Relaxed point defects in AgCuZnSnTe4 (I-4)

Each is one defect in a periodic cell, named by the atoms that it adds and removes. Nearby atoms may have rearranged, and its site needn't be the most stable one. Unless it was free, the lattice is the bulk crystal's, which may come from another functional.

Zn in place of one Cu atom (Ag16Cu15Sn16Te64Zn17, charge +1), relaxed in r2SCAN+rVV10:
128
Lattice="12.3933 12.3933 0 -12.3933 12.3933 0 0 12.3933 12.4254" pbc="T T T"
Ag -6.192 6.192 0
Cu -3.104 9.284 0.018
Cu 3.095 9.284 0
Ag -6.193 12.391 0
Ag 0.008 12.392 0.018
Ag 6.203 12.392 -0.001
Cu -9.297 15.481 0
Cu -3.101 15.482 0.002
Cu 3.1 15.483 0.016
Cu -3.104 21.678 0
Te 1.586 4.502 1.481
Te -1.549 7.886 1.48
Te 4.638 7.884 1.471
Te -4.624 10.695 1.493
Te 1.587 10.695 1.488
Te 7.775 10.691 1.487
Te -7.753 14.088 1.478
Te -1.563 14.081 1.48
Te 4.649 14.083 1.481
Te 10.845 14.086 1.458
Te -4.615 16.896 1.482
Te 1.575 16.89 1.492
Te 7.781 16.888 1.481
Te -1.563 20.272 1.47
Te 4.639 20.28 1.472
Te 1.575 23.081 1.463
Zn -0.037 3.138 3.078
Sn -3.109 6.22 3.098
Sn 3.095 6.217 3.111
Zn 0.009 9.3 3.109
Zn 6.182 9.294 3.111
Sn -9.262 12.363 3.076
Sn -3.1 12.402 3.109
Sn 3.096 12.419 3.106
Sn 9.262 12.448 3.08
Zn -6.18 15.492 3.111
Zn -0.007 15.484 3.111
Zn 6.202 15.504 3.107
Sn -3.101 18.604 3.115
Sn 3.106 18.598 3.101
Zn 0.037 21.642 3.071
Zn 6.199 21.669 3.109
Te 1.395 7.729 4.742
Te -1.412 10.859 4.721
Te 4.773 10.862 4.721
Te -4.797 13.921 4.74
Te 1.388 13.92 4.741
Te 7.575 13.92 4.75
Te -7.609 17.056 4.717
Te -1.418 17.053 4.725
Te 4.783 17.057 4.726
Te 10.976 17.076 4.717
Te -4.805 20.124 4.74
Te 1.393 20.099 4.732
Te 7.589 20.112 4.744
Te -1.451 23.212 4.668
Te 4.799 23.249 4.731
Te 1.444 26.358 4.683
Cu -0.003 6.2 6.212
Ag -3.093 9.293 6.206
Cu -6.188 12.387 6.216
Cu -0.004 12.381 6.214
Cu 6.181 12.379 6.217
Ag -9.269 15.509 6.247
Ag -3.091 15.488 6.217
Ag 3.099 15.49 6.207
Ag 9.288 15.508 6.174
Cu -6.198 18.58 6.21
Cu -0.003 18.568 6.213
Cu 6.194 18.578 6.22
Ag -9.289 21.686 6.216
Ag -3.107 21.679 6.248
Ag 3.114 21.669 6.173
Zn 0.002 24.782 6.214
Te 1.545 10.988 7.687
Te -1.52 13.787 7.698
Te 4.673 13.798 7.693
Te -4.653 17.182 7.686
Te 1.54 17.174 7.69
Te 7.746 17.184 7.692
Te -7.713 19.988 7.696
Te -1.523 19.973 7.693
Te 4.673 19.986 7.699
Te 10.876 19.999 7.696
Te 1.586 23.331 7.745
Te -4.672 23.374 7.697
Te 7.743 23.376 7.685
Te 4.694 26.19 7.703
Te 1.546 29.591 7.681
Te -1.565 26.231 7.755
Sn 0.005 9.315 9.318
Zn 3.095 12.403 9.315
Sn -6.19 15.518 9.326
Sn -0.013 15.507 9.318
Sn 6.19 15.511 9.312
Zn -9.278 18.59 9.327
Zn -3.115 18.591 9.326
Zn 3.096 18.575 9.316
Zn 9.299 18.607 9.317
Sn -6.206 21.693 9.328
Sn -0.049 21.675 9.348
Sn 6.196 21.703 9.312
Zn 9.297 24.778 9.319
Sn 0.042 27.933 9.347
Zn -3.144 24.749 9.354
Zn 3.144 24.822 9.354
Te 1.683 13.968 10.929
Te -1.704 17.028 10.948
Te -4.514 20.16 10.942
Te 1.684 20.159 10.93
Te 7.875 20.158 10.935
Te -7.902 23.222 10.945
Te 7.88 26.349 10.931
Te -4.522 26.36 10.94
Te 1.682 32.544 10.93
Te 4.492 17.019 10.954
Te -1.712 23.224 10.976
Te 4.498 23.209 10.957
Te 10.687 23.211 10.95
Te 1.687 26.347 10.954
Te -1.709 29.41 10.951
Te 4.49 29.408 10.958
Ag 0.008 12.394 12.405
Cu -3.1 15.485 12.411
Ag 0.01 18.589 12.423
Cu -9.293 21.674 12.41
Ag -6.192 30.982 12.424
Ag 0.005 30.979 12.423

Cu in place of one Zn atom (Ag16Cu17Sn16Te64Zn15, charge -1), relaxed in r2SCAN+rVV10:
128
Lattice="12.3933 12.3933 0 -12.3933 12.3933 0 0 12.3933 12.4254" pbc="T T T"
Ag 0.033 6.178 0.036
Cu -3.101 9.285 0.013
Ag -6.196 12.398 0.007
Ag 12.375 12.419 0.03
Cu -9.316 15.493 0.037
Cu 3.095 15.481 0.009
Cu 9.31 15.473 0.022
Ag -6.196 18.588 -0.001
Ag 0.004 18.589 0
Ag 6.201 18.586 0.004
Cu -3.102 21.683 0.01
Cu 3.088 21.687 0.002
Te 1.531 4.444 1.531
Te -1.567 7.872 1.486
Te 4.64 7.889 1.481
Te -4.623 10.694 1.491
Te 1.579 10.689 1.487
Te 7.769 10.693 1.496
Te -7.764 14.072 1.495
Te -1.562 14.08 1.476
Te 4.646 14.084 1.481
Te 10.879 14.141 1.511
Te -4.619 16.886 1.486
Te 1.575 16.891 1.494
Te 7.788 16.904 1.494
Te -1.553 20.282 1.483
Te 4.631 20.279 1.474
Te 1.583 23.104 1.493
Sn 3.076 6.18 3.065
Zn -0.001 9.274 3.108
Zn 6.186 9.296 3.107
Sn -3.101 12.404 3.112
Sn 3.093 12.411 3.104
Sn 9.32 12.442 3.061
Zn -6.203 15.486 3.114
Zn -0.012 15.489 3.11
Zn 6.221 15.492 3.11
Sn -3.105 18.609 3.1
Sn 3.095 18.605 3.114
Zn 0.008 21.708 3.111
Zn 6.186 21.682 3.114
Cu 0.006 27.876 3.107
Sn 9.321 18.58 3.155
Sn 3.064 24.827 3.152
Te 1.402 7.707 4.731
Te -1.412 10.858 4.724
Te 4.777 10.866 4.725
Te -4.802 13.917 4.744
Te 1.388 13.921 4.739
Te 7.606 13.914 4.731
Te 11.039 17.008 4.674
Te -7.618 17.063 4.715
Te -1.421 17.063 4.721
Te 4.786 17.057 4.722
Te -4.804 20.118 4.739
Te 1.392 20.12 4.741
Te 7.584 20.121 4.736
Te -1.42 23.273 4.71
Te 4.78 23.252 4.721
Te 1.345 26.361 4.706
Ag 3.096 9.289 6.206
Cu -0.003 12.382 6.222
Ag -9.305 15.468 6.181
Ag -3.094 15.49 6.213
Ag 3.104 15.49 6.21
Ag 9.328 15.513 6.175
Cu -6.201 18.576 6.21
Cu -0.004 18.581 6.218
Cu 6.2 18.579 6.219
Cu 12.376 18.553 6.191
Ag -3.086 21.694 6.199
Ag 3.106 21.687 6.216
Ag 9.298 21.683 6.213
Cu -6.193 24.781 6.209
Cu 0.015 24.798 6.191
Cu 6.192 24.772 6.218
Te 1.543 10.983 7.699
Te -1.521 13.794 7.708
Te 4.687 13.8 7.7
Te -4.649 17.188 7.697
Te 1.539 17.177 7.693
Te 7.758 17.175 7.677
Te -7.718 19.986 7.698
Te -1.515 20.002 7.7
Te 4.676 19.982 7.707
Te 10.882 19.976 7.681
Te -4.655 23.374 7.686
Te 1.543 23.392 7.679
Te 7.74 23.376 7.696
Te -1.522 26.183 7.689
Te 4.677 26.194 7.692
Te 1.544 29.567 7.68
Zn 3.095 12.412 9.321
Sn -6.194 15.503 9.321
Sn -0.003 15.508 9.332
Sn 6.194 15.53 9.323
Zn -3.082 18.597 9.331
Zn 3.098 18.58 9.33
Zn 9.292 18.602 9.311
Sn -6.204 21.705 9.321
Sn 0.018 21.709 9.319
Sn 6.192 21.703 9.321
Sn 12.373 21.703 9.319
Zn -3.094 24.782 9.318
Zn 3.098 24.799 9.313
Zn 9.29 24.781 9.332
Sn -0.011 27.9 9.311
Zn 3.091 30.972 9.319
Te 1.681 13.961 10.95
Te 1.68 20.145 10.944
Te -4.515 20.159 10.94
Te 7.88 20.158 10.936
Te 4.488 23.223 10.945
Te -4.52 26.352 10.928
Te 1.678 26.358 10.934
Te 7.886 26.36 10.943
Te -1.709 29.418 10.946
Te 1.679 32.553 10.931
Te -1.701 17.025 10.966
Te 4.474 17.011 10.973
Te -7.906 23.223 10.953
Te -1.704 23.209 10.95
Te 10.69 23.225 10.967
Te 4.491 29.409 10.953
Cu 3.099 21.678 12.419
Ag 0.006 24.782 12.424
Ag 6.206 24.782 12.422
Cu -3.103 27.874 12.418
